Relaxed structures from a DFT study of the aqueous cleavage of the Si-O bond of Si(OH)3-OC2H5 (a cluster model of deposited SiO2) by F⁻; 3 further explicit waters

They can include metastable forms and fragments. Learned potentials proposed many of the starting structures.

The reactants' complex (2 C, 1 F, 14 H, 7 O and 1 Si atoms, charge -1, singlet), relaxed in B3LYP-D4 in a continuum of water:
25
pbc="F F F"
C 0.664 -0.637 4.37
C 1.013 -0.39 2.916
O -0.183 -0.415 2.123
Si -0.246 -0.14 0.512
O 0.764 -1.192 -0.231
O -1.807 -0.39 0.104
O 0.217 1.406 0.236
F -0.542 0.594 -3.642
O 0.339 -1.682 -2.827
O 1.066 2.021 -2.227
O -2.638 0.756 -2.161
H 1.577 -0.618 4.985
H 0.182 -1.62 4.495
H -0.023 0.138 4.746
H 1.508 0.59 2.798
H 1.709 -1.163 2.548
H 0.608 -1.396 -1.195
H -2.141 0.053 -0.726
H 0.569 1.637 -0.668
H -0.369 -2.333 -2.948
H -0.028 -0.821 -3.188
H 1.964 1.702 -2.399
H 0.471 1.472 -2.82
H -2.836 1.696 -2.036
H -1.838 0.732 -2.766

The products' complex (2 C, 1 F, 14 H, 7 O and 1 Si atoms, charge -1, singlet), relaxed in B3LYP-D4 in a continuum of water:
25
pbc="F F F"
C -3.447 -1.895 0.267
C -2.496 -0.727 0.081
O -1.238 -1.021 0.691
Si 1.084 0.933 -1.253
O 2.251 2.06 -1.493
O 0.368 0.956 0.157
O 1.721 -0.523 -1.684
F 0.015 1.29 -2.44
O 1.631 1.833 2.27
O 0.267 -2.672 -0.811
O 3.711 2.656 0.728
H -3.621 -2.095 1.337
H -3.042 -2.81 -0.195
H -4.418 -1.674 -0.203
H -2.349 -0.524 -0.997
H -2.92 0.189 0.531
H 2.83 2.278 -0.718
H -0.617 -0.24 0.526
H 1.217 -1.328 -1.403
H 1.118 2.573 2.63
H 1.103 1.504 1.471
H -0.286 -3.039 -1.517
H -0.359 -2.155 -0.233
H 3.023 2.381 1.391
H 4.454 2.049 0.866

An intermediate (2 C, 1 F, 14 H, 7 O and 1 Si atoms, charge -1, singlet), relaxed in B3LYP-D4 in a continuum of water:
25
pbc="F F F"
C 2.269 -1.007 0.991
C 0.76 -0.879 1.107
O 0.21 -0.27 -0.061
Si -1.468 -0.489 -0.525
O -1.22 -2.123 -0.829
O -2.005 -0.018 1.008
O -1.227 0.656 -1.73
F -3.149 -0.656 -1.034
O -0.999 2.409 1.967
O 1.77 -0.503 -2.329
O 1.035 2.309 -0.003
H 2.552 -1.67 0.158
H 2.681 -1.431 1.921
H 2.739 -0.024 0.827
H 0.501 -0.267 1.989
H 0.308 -1.874 1.258
H -2.026 -2.581 -1.105
H -2.969 -0.04 1.093
H -2.02 0.805 -2.263
H -0.26 2.528 1.333
H -1.388 1.552 1.685
H 1.226 -0.115 -3.029
H 1.21 -0.429 -1.518
H 0.746 1.364 -0.106
H 0.723 2.751 -0.806

A reactant or product on its own (2 C, 8 H, 4 O and 1 Si atoms, singlet), relaxed in B3LYP-D4 in a continuum of water:
15
pbc="F F F"
C -0.822 2.044 0.171
C 0.317 1.21 0.729
O 0.79 0.26 -0.245
Si 0.352 -1.303 -0.353
O 1.045 -1.758 -1.764
O -1.268 -1.535 -0.306
O 0.834 -2.209 0.922
H -0.507 2.576 -0.74
H -1.138 2.791 0.916
H -1.692 1.413 -0.074
H 1.175 1.848 0.989
H 0.005 0.683 1.646
H 0.947 -2.678 -2.051
H -1.819 -1.079 -0.959
H 1.781 -2.262 1.12
